Relaxed structures: Pnma SnSe(100) on F-43m GaAs(110)

6 cells of SnSe(100) on 5 of GaAs(110), with [02-1] along [1-11]; the film is strained by +4.3% and −4.8% in the plane and +0.6% along its normal. The learned potential PET-MAD placed the film on the substrate, for up to three pairs of terminations. DFT then relaxed up to 6 Å on each side of the interface, with the rest of the substrate held and the rest of the film rigid, and the same atoms of each slab alone.

The interface (60 As, 60 Ga, 48 Se and 48 Sn atoms), relaxed in r2SCAN+rVV10:
216
Lattice="-7.9899 5.6497 0 -3.9949 -11.2994 0 0 0 60.48" pbc="T T F"
As -4.003 -10.071 7.354
As -7.998 -4.421 7.354
As -4.003 -4.421 7.354
As -7.998 1.229 7.354
As -4.003 1.229 7.354
Ga -6 -8.879 8.023
Ga -9.995 -3.229 8.023
Ga -6 -3.229 8.023
Ga -2.005 -3.229 8.023
Ga -6 2.421 8.023
Ga -3.996 -11.285 9.507
Ga -7.991 -5.635 9.507
Ga -3.996 -5.635 9.507
Ga -7.991 0.015 9.507
Ga -3.996 0.015 9.507
As -9.99 -7.053 9.607
As -5.995 -7.053 9.607
As -9.99 -1.403 9.607
As -5.995 -1.403 9.607
As -2 -1.403 9.607
As -3.996 -9.912 11.573
Ga -5.992 -8.489 11.604
As -7.991 -4.263 11.573
As -3.996 -4.263 11.573
Ga -9.988 -2.839 11.604
Ga -5.992 -2.839 11.604
Ga -1.998 -2.839 11.604
As -7.991 1.387 11.573
As -3.996 1.387 11.573
Ga -5.993 2.811 11.604
As -5.992 -7.062 13.586
Ga -7.99 -5.65 13.586
Ga -3.995 -5.65 13.586
As -9.987 -1.412 13.586
As -5.992 -1.412 13.586
As -1.998 -1.412 13.586
Ga -7.99 0 13.586
Ga -3.995 0 13.586
Ga 0 0 13.586
As -5.992 4.237 13.586
As -3.995 -9.887 15.584
Ga -5.992 -8.475 15.584
As -7.99 -4.237 15.584
As -3.995 -4.237 15.584
Ga -9.987 -2.825 15.584
Ga -5.992 -2.825 15.584
Ga -1.998 -2.825 15.584
As -7.99 1.412 15.584
As -3.995 1.412 15.584
Ga -5.992 2.825 15.584
As -5.992 -7.062 17.581
Ga -7.99 -5.65 17.581
Ga -3.995 -5.65 17.581
As -9.987 -1.412 17.581
As -5.992 -1.412 17.581
As -1.998 -1.412 17.581
Ga -7.99 0 17.581
Ga -3.995 0 17.581
Ga 0 0 17.581
As -5.992 4.237 17.581
As -3.995 -9.887 19.578
Ga -5.992 -8.475 19.578
As -7.99 -4.237 19.578
As -3.995 -4.237 19.578
Ga -9.987 -2.825 19.578
Ga -5.992 -2.825 19.578
Ga -1.998 -2.825 19.578
As -7.99 1.412 19.578
As -3.995 1.412 19.578
Ga -5.992 2.825 19.578
As -5.992 -7.062 21.576
Ga -7.99 -5.65 21.576
Ga -3.995 -5.65 21.576
As -9.987 -1.412 21.576
As -5.992 -1.412 21.576
As -1.998 -1.412 21.576
Ga -7.99 0 21.576
Ga -3.995 0 21.576
Ga 0 0 21.576
As -5.992 4.237 21.576
As -3.995 -9.887 23.574
Ga -5.992 -8.475 23.574
As -7.99 -4.237 23.574
As -3.995 -4.237 23.574
Ga -9.987 -2.825 23.574
Ga -5.992 -2.825 23.574
Ga -1.998 -2.825 23.574
As -7.99 1.412 23.574
As -3.995 1.412 23.574
Ga -5.992 2.825 23.574
As -5.991 -7.062 25.576
Ga -7.993 -5.648 25.567
Ga -3.994 -5.644 25.589
As -9.991 -1.423 25.584
As -5.99 -1.433 25.586
As -2.001 -1.438 25.59
Ga -7.989 -0.014 25.558
Ga -3.994 -0.013 25.554
Ga -0.005 -0.01 25.56
As -5.992 4.224 25.585
As -3.986 1.441 27.541
As -4.001 -9.856 27.552
Ga -5.991 -8.423 27.623
As -3.995 -4.26 27.635
As -7.998 -4.211 27.573
Ga -10 -2.785 27.637
Ga -5.974 -2.821 27.63
As -7.992 1.432 27.554
Ga -5.993 2.848 27.635
Ga -2.013 -2.81 27.65
Ga -3.966 -0.354 29.148
Ga -7.996 5.276 29.136
Ga -8.003 -6.033 29.165
Ga -7.987 -0.358 29.171
Ga -4.037 -5.919 29.455
As -6.036 -7.278 29.792
As -9.975 -1.577 29.776
As -5.971 -1.557 29.767
As -1.987 -1.586 29.79
As -6.015 4.064 29.777
Sn -3.838 -4.827 32.547
Sn -7.841 2.806 32.645
Sn -1.936 0.857 32.709
Sn -7.935 -6.843 32.779
Sn -9.951 -2.877 32.751
Se -7.275 -3.778 32.873
Sn -6.031 -1.183 32.853
Se -5.219 1.861 32.924
Se -11.302 -5.759 32.959
Se -3.404 -2.137 32.997
Se -9.291 -0.124 32.975
Se -5.286 -7.75 33.102
Se -4.365 -4.918 35.206
Se -2.352 0.72 35.386
Se -8.305 2.71 35.361
Se -8.301 -6.671 35.467
Se -10.268 -2.944 35.523
Sn -6.96 -3.845 35.606
Se -6.328 -1.025 35.582
Sn -10.904 -5.669 35.717
Sn -2.936 -2.005 35.718
Sn -8.929 -0.001 35.733
Sn -4.938 1.795 35.657
Sn -4.893 -7.608 35.793
Sn -4.744 -9.845 38.483
Sn -6.742 -6.078 38.483
Sn -2.747 -4.195 38.483
Sn -8.739 -2.312 38.483
Sn -4.744 -0.428 38.483
Sn -6.742 3.338 38.483
Se -7.332 -8.765 38.811
Se -3.337 -6.882 38.811
Se -9.329 -4.999 38.811
Se -5.334 -3.115 38.811
Se -1.339 -1.232 38.811
Se -7.332 0.651 38.811
Se -4.337 -9.704 41.208
Se -6.334 -5.938 41.208
Se -2.339 -4.055 41.208
Se -8.332 -2.172 41.208
Se -4.337 -0.288 41.208
Se -6.334 3.478 41.208
Sn -3.745 -7.015 41.535
Sn -9.738 -5.131 41.535
Sn -5.743 -3.248 41.535
Sn -1.748 -1.365 41.535
Sn -7.74 0.518 41.535
Sn -3.745 2.401 41.535
Sn -7.808 -6.612 44.259
Sn -3.813 -4.729 44.259
Sn -9.806 -2.846 44.259
Sn -5.811 -0.963 44.259
Sn -1.816 0.92 44.259
Sn -7.808 2.804 44.259
Se -5.222 -7.695 44.59
Se -11.214 -5.812 44.59
Se -7.219 -3.929 44.59
Se -3.224 -2.045 44.59
Se -9.217 -0.162 44.59
Se -5.222 1.721 44.59
Se -8.217 -6.756 46.983
Se -4.222 -4.873 46.983
Se -10.214 -2.99 46.983
Se -6.219 -1.107 46.983
Se -2.224 0.777 46.983
Se -8.217 2.66 46.983
Sn -4.812 -7.557 47.314
Sn -10.805 -5.674 47.314
Sn -6.81 -3.79 47.314
Sn -2.815 -1.907 47.314
Sn -8.807 -0.024 47.314
Sn -4.812 1.859 47.314
Sn -4.639 -9.862 50.102
Sn -6.636 -6.095 50.102
Sn -2.642 -4.212 50.102
Sn -8.634 -2.329 50.102
Sn -4.639 -0.446 50.102
Sn -6.636 3.321 50.102
Se -7.254 -8.818 50.371
Se -3.259 -6.935 50.371
Se -9.252 -5.052 50.371
Se -5.257 -3.169 50.371
Se -1.262 -1.285 50.371
Se -7.254 0.598 50.371
Se -4.264 -9.76 52.797
Se -6.261 -5.994 52.797
Se -2.266 -4.111 52.797
Se -8.259 -2.227 52.797
Se -4.264 -0.344 52.797
Se -6.261 3.422 52.797
Sn -3.645 -7.016 53.073
Sn -9.637 -5.133 53.073
Sn -5.642 -3.25 53.073
Sn -1.647 -1.366 53.073
Sn -7.639 0.517 53.073
Sn -3.645 2.4 53.073

The strained slab of Pnma SnSe(100) alone (48 Se and 48 Sn atoms), relaxed in r2SCAN+rVV10:
96
Lattice="-7.9899 5.6497 0 -3.9949 -11.2994 0 0 0 33.6" pbc="T T F"
Sn -7.958 -6.686 6.649
Sn -3.963 -4.803 6.649
Sn -9.956 -2.92 6.649
Sn -5.961 -1.037 6.649
Sn -1.966 0.847 6.649
Sn -7.958 2.73 6.649
Se -5.349 -7.681 6.908
Se -11.342 -5.797 6.908
Se -7.347 -3.914 6.908
Se -3.352 -2.031 6.908
Se -9.344 -0.148 6.908
Se -5.349 1.736 6.908
Se -8.348 -6.745 9.332
Se -4.354 -4.862 9.332
Se -10.346 -2.979 9.332
Se -6.351 -1.095 9.332
Se -2.356 0.788 9.332
Se -8.348 2.671 9.332
Sn -4.963 -7.598 9.614
Sn -10.955 -5.714 9.614
Sn -6.96 -3.831 9.614
Sn -2.965 -1.948 9.614
Sn -8.957 -0.065 9.614
Sn -4.963 1.818 9.614
Sn -4.78 -9.894 12.388
Sn -6.777 -6.127 12.388
Sn -2.782 -4.244 12.388
Sn -8.775 -2.361 12.388
Sn -4.78 -0.478 12.388
Sn -6.777 3.289 12.388
Se -7.367 -8.814 12.716
Se -3.372 -6.931 12.716
Se -9.365 -5.048 12.716
Se -5.37 -3.165 12.716
Se -1.375 -1.281 12.716
Se -7.367 0.602 12.716
Se -4.373 -9.754 15.113
Se -6.37 -5.987 15.113
Se -2.375 -4.104 15.113
Se -8.367 -2.221 15.113
Se -4.373 -0.337 15.113
Se -6.37 3.429 15.113
Sn -3.781 -7.064 15.44
Sn -9.773 -5.181 15.44
Sn -5.778 -3.297 15.44
Sn -1.784 -1.414 15.44
Sn -7.776 0.469 15.44
Sn -3.781 2.352 15.44
Sn -7.844 -6.662 18.164
Sn -3.849 -4.778 18.164
Sn -9.841 -2.895 18.164
Sn -5.847 -1.012 18.164
Sn -1.852 0.871 18.164
Sn -7.844 2.755 18.164
Se -5.258 -7.744 18.495
Se -11.25 -5.861 18.495
Se -7.255 -3.978 18.495
Se -3.26 -2.095 18.495
Se -9.253 -0.211 18.495
Se -5.258 1.672 18.495
Se -8.252 -6.806 20.889
Se -4.257 -4.922 20.889
Se -10.25 -3.039 20.889
Se -6.255 -1.156 20.889
Se -2.26 0.727 20.889
Se -8.252 2.611 20.889
Sn -4.848 -7.606 21.22
Sn -10.841 -5.723 21.22
Sn -6.846 -3.84 21.22
Sn -2.851 -1.956 21.22
Sn -8.843 -0.073 21.22
Sn -4.848 1.81 21.22
Sn -4.675 -9.911 24.007
Sn -6.672 -6.145 24.007
Sn -2.677 -4.261 24.007
Sn -8.67 -2.378 24.007
Sn -4.675 -0.495 24.007
Sn -6.672 3.272 24.007
Se -7.29 -8.867 24.276
Se -3.295 -6.984 24.276
Se -9.287 -5.101 24.276
Se -5.293 -3.218 24.276
Se -1.298 -1.335 24.276
Se -7.29 0.549 24.276
Se -4.299 -9.809 26.702
Se -6.297 -6.043 26.702
Se -2.302 -4.16 26.702
Se -8.294 -2.277 26.702
Se -4.299 -0.393 26.702
Se -6.297 3.373 26.702
Sn -3.68 -7.065 26.978
Sn -9.673 -5.182 26.978
Sn -5.678 -3.299 26.978
Sn -1.683 -1.416 26.978
Sn -7.675 0.468 26.978
Sn -3.68 2.351 26.978
